Relaxed structures: Fm-3m CaF2(111) on P4/nmm BiOBr(001)

6 cells of CaF2(111) on 5 of BiOBr(001), with [10-1] along [100]; the film is strained by +2.3% and −1.6% in the plane and −0.2% along its normal. The learned potential PET-MAD placed the film on the substrate, for up to three pairs of terminations. DFT then relaxed up to 6 Å on each side of the interface, with the rest of the substrate held and the rest of the film rigid, and the same atoms of each slab alone.

The interface (30 Bi, 30 Br, 36 Ca, 72 F and 30 O atoms), relaxed in r2SCAN+rVV10:
198
Lattice="3.9257 0 0 0 19.6285 0 0 0 56" pbc="T T F"
Br 1.959 0.004 7.103
Br 1.959 3.93 7.103
Br 1.959 7.856 7.103
Br 1.959 11.782 7.103
Br 1.959 15.707 7.103
Bi 3.92 1.962 8.696
Bi 3.92 5.888 8.696
Bi 3.92 9.813 8.696
Bi 3.92 13.739 8.696
Bi 3.92 17.665 8.696
O 3.923 0.003 9.938
O 1.96 1.964 9.937
O 3.923 3.929 9.938
O 1.96 5.89 9.937
O 3.923 7.854 9.938
O 1.96 9.815 9.937
O 3.923 11.78 9.938
O 1.96 13.741 9.937
O 3.923 15.706 9.938
O 1.96 17.667 9.937
Bi 1.96 0.003 11.183
Bi 1.96 3.929 11.183
Bi 1.96 7.854 11.183
Bi 1.96 11.78 11.183
Bi 1.96 15.706 11.183
Br 0 1.963 12.724
Br 0 5.889 12.724
Br 0 9.814 12.724
Br 0 13.74 12.724
Br 0 17.666 12.724
Br 1.963 0 15.277
Br 1.963 3.926 15.277
Br 1.963 7.851 15.277
Br 1.963 11.777 15.277
Br 1.963 15.703 15.277
Bi 0 1.963 16.825
Bi 0 5.889 16.825
Bi 0 9.814 16.825
Bi 0 13.74 16.825
Bi 0 17.666 16.825
O 0 0 18.074
O 1.963 1.963 18.074
O 0 3.926 18.074
O 1.963 5.889 18.074
O 0 7.851 18.074
O 1.963 9.814 18.074
O 0 11.777 18.074
O 1.963 13.74 18.074
O 0 15.703 18.074
O 1.963 17.666 18.074
Bi 1.963 0 19.322
Bi 1.963 3.926 19.322
Bi 1.963 7.851 19.322
Bi 1.963 11.777 19.322
Bi 1.963 15.703 19.322
Br 0 1.963 20.87
Br 0 5.889 20.87
Br 0 9.814 20.87
Br 0 13.74 20.87
Br 0 17.666 20.87
Br 1.963 0 23.423
Br 1.963 3.926 23.423
Br 1.963 7.851 23.423
Br 1.963 11.777 23.423
Br 1.963 15.703 23.423
Bi 0 1.95 24.97
Bi 3.924 5.878 24.954
Bi 0 9.817 24.955
Bi 3.922 13.754 24.96
Bi 0 17.671 24.972
O 3.92 -0.001 26.206
O 1.962 1.963 26.207
O 0.004 3.923 26.21
O 1.968 5.88 26.198
O 3.924 7.845 26.197
O 1.954 9.816 26.194
O 3.923 11.784 26.199
O 1.967 13.749 26.203
O 0.002 15.704 26.212
O 1.959 17.663 26.207
Bi 1.948 3.927 27.44
Bi 1.97 7.846 27.427
Bi 1.963 11.781 27.431
Bi 1.952 15.705 27.45
Bi 1.982 -0.001 27.461
Br 3.909 1.922 29.008
Br 0.052 5.871 29.014
Br 3.863 9.823 28.962
Br 0.053 13.766 29.018
Br 3.895 17.69 29.011
F 2.601 19.559 31.626
F 0.699 3.257 31.725
F 2.594 12.951 31.721
F 0.707 16.245 31.695
F 2.593 6.495 31.751
F 0.708 9.731 31.84
Ca 0.662 1.031 32.435
Ca 2.643 17.371 32.445
Ca 2.636 4.31 32.51
Ca 0.661 7.557 32.546
Ca 0.664 14.08 32.475
Ca 2.642 10.819 32.555
F 2.639 2.093 33.239
F 2.644 15.173 33.249
F 0.663 18.465 33.222
F 0.657 5.378 33.304
F 2.643 8.625 33.326
F 0.66 11.92 33.311
F 0.671 1.049 34.779
F 2.627 4.31 34.822
F 0.673 14.15 34.812
F 2.63 17.414 34.775
F 0.672 7.587 34.858
F 2.629 10.867 34.854
Ca 2.631 2.123 35.58
Ca 0.667 5.396 35.613
Ca 2.632 8.674 35.622
Ca 0.668 11.96 35.612
Ca 2.634 15.227 35.58
Ca 0.669 18.493 35.57
F 0.667 3.2 36.372
F 2.632 6.473 36.385
F 0.668 9.763 36.387
F 2.633 13.045 36.378
F 0.669 16.316 36.364
F 2.632 19.569 36.361
F 2.632 2.17 37.934
F 0.669 5.441 37.934
F 2.632 8.713 37.934
F 0.669 11.984 37.934
F 2.632 15.256 37.934
F 0.669 18.527 37.934
Ca 0.668 3.246 38.715
Ca 2.631 6.518 38.715
Ca 0.668 9.789 38.715
Ca 2.631 13.06 38.715
Ca 0.668 16.332 38.715
Ca 2.631 19.603 38.715
F 0.668 1.051 39.496
F 2.631 4.323 39.496
F 0.668 7.594 39.496
F 2.631 10.865 39.496
F 0.668 14.137 39.496
F 2.631 17.408 39.496
F 0.669 3.261 41.061
F 2.632 6.532 41.061
F 0.669 9.803 41.061
F 2.632 13.075 41.061
F 0.669 16.346 41.061
F 2.632 19.618 41.061
Ca 0.668 1.065 41.842
Ca 2.631 4.337 41.842
Ca 0.668 7.608 41.842
Ca 2.631 10.88 41.842
Ca 0.668 14.151 41.842
Ca 2.631 17.422 41.842
F 2.631 2.142 42.623
F 0.668 5.413 42.623
F 2.631 8.685 42.623
F 0.668 11.956 42.623
F 2.631 15.227 42.623
F 0.668 18.499 42.623
F 0.669 1.102 44.191
F 2.632 4.373 44.191
F 0.669 7.645 44.191
F 2.632 10.916 44.191
F 0.669 14.187 44.191
F 2.632 17.459 44.191
Ca 2.628 2.184 44.977
Ca 0.665 5.455 44.977
Ca 2.628 8.727 44.977
Ca 0.665 11.998 44.977
Ca 2.628 15.269 44.977
Ca 0.665 18.541 44.977
F 0.669 3.265 45.756
F 2.632 6.536 45.756
F 0.669 9.808 45.756
F 2.632 13.079 45.756
F 0.669 16.35 45.756
F 2.632 19.622 45.756
F 2.638 2.224 47.299
F 0.675 5.495 47.299
F 2.638 8.766 47.299
F 0.675 12.038 47.299
F 2.638 15.309 47.299
F 0.675 18.581 47.299
Ca 2.635 0.03 48.086
Ca 0.673 3.301 48.086
Ca 2.635 6.573 48.086
Ca 0.673 9.844 48.086
Ca 2.635 13.115 48.086
Ca 0.673 16.387 48.086
F 0.675 1.126 48.891
F 2.638 4.397 48.891
F 0.675 7.669 48.891
F 2.638 10.94 48.891
F 0.675 14.211 48.891
F 2.638 17.483 48.891

The strained slab of Fm-3m CaF2(111) alone (36 Ca and 72 F atoms), relaxed in r2SCAN+rVV10:
108
Lattice="3.9257 0 0 0 19.6285 0 0 0 30.24" pbc="T T F"
F 0.668 3.196 6.533
F 2.631 6.467 6.533
F 0.668 9.739 6.533
F 2.631 13.01 6.533
F 0.668 16.282 6.533
F 2.631 19.553 6.533
Ca 0.668 1.019 7.324
Ca 2.63 4.29 7.324
Ca 0.668 7.562 7.324
Ca 2.63 10.833 7.324
Ca 0.668 14.105 7.324
Ca 2.63 17.376 7.324
F 2.631 2.1 8.107
F 0.668 5.371 8.107
F 2.631 8.643 8.107
F 0.668 11.914 8.107
F 2.631 15.185 8.107
F 0.668 18.457 8.107
F 0.667 1.054 9.648
F 2.63 4.326 9.648
F 0.667 7.597 9.648
F 2.63 10.868 9.648
F 0.667 14.14 9.648
F 2.63 17.411 9.648
Ca 2.63 2.137 10.433
Ca 0.667 5.409 10.433
Ca 2.63 8.68 10.433
Ca 0.667 11.952 10.433
Ca 2.63 15.223 10.433
Ca 0.667 18.494 10.433
F 0.667 3.221 11.21
F 2.63 6.492 11.21
F 0.667 9.764 11.21
F 2.63 13.035 11.21
F 0.667 16.306 11.21
F 2.63 19.578 11.21
F 2.629 2.178 12.774
F 0.666 5.449 12.774
F 2.629 8.721 12.774
F 0.666 11.992 12.774
F 2.629 15.263 12.774
F 0.666 18.535 12.774
Ca 0.666 3.254 13.555
Ca 2.628 6.525 13.555
Ca 0.666 9.797 13.555
Ca 2.628 13.068 13.555
Ca 0.666 16.34 13.555
Ca 2.628 19.611 13.555
F 0.666 1.059 14.336
F 2.628 4.33 14.336
F 0.666 7.602 14.336
F 2.628 10.873 14.336
F 0.666 14.145 14.336
F 2.628 17.416 14.336
F 0.666 3.268 15.9
F 2.629 6.54 15.9
F 0.666 9.811 15.9
F 2.629 13.082 15.9
F 0.666 16.354 15.9
F 2.629 19.625 15.9
Ca 0.666 1.073 16.682
Ca 2.628 4.344 16.682
Ca 0.666 7.616 16.682
Ca 2.628 10.887 16.682
Ca 0.666 14.159 16.682
Ca 2.628 17.43 16.682
F 2.628 2.149 17.463
F 0.666 5.421 17.463
F 2.628 8.692 17.463
F 0.666 11.964 17.463
F 2.628 15.235 17.463
F 0.666 18.506 17.463
F 0.666 1.11 19.031
F 2.629 4.381 19.031
F 0.666 7.652 19.031
F 2.629 10.924 19.031
F 0.666 14.195 19.031
F 2.629 17.467 19.031
Ca 2.625 2.191 19.817
Ca 0.662 5.463 19.817
Ca 2.625 8.734 19.817
Ca 0.662 12.006 19.817
Ca 2.625 15.277 19.817
Ca 0.662 18.549 19.817
F 2.629 0.001 20.596
F 0.666 3.272 20.596
F 2.629 6.544 20.596
F 0.666 9.815 20.596
F 2.629 13.087 20.596
F 0.666 16.358 20.596
F 2.635 2.231 22.139
F 0.672 5.503 22.139
F 2.635 8.774 22.139
F 0.672 12.046 22.139
F 2.635 15.317 22.139
F 0.672 18.588 22.139
Ca 2.633 0.037 22.925
Ca 0.67 3.309 22.925
Ca 2.633 6.58 22.925
Ca 0.67 9.852 22.925
Ca 2.633 13.123 22.925
Ca 0.67 16.395 22.925
F 0.672 1.134 23.731
F 2.635 4.405 23.731
F 0.672 7.676 23.731
F 2.635 10.948 23.731
F 0.672 14.219 23.731
F 2.635 17.491 23.731
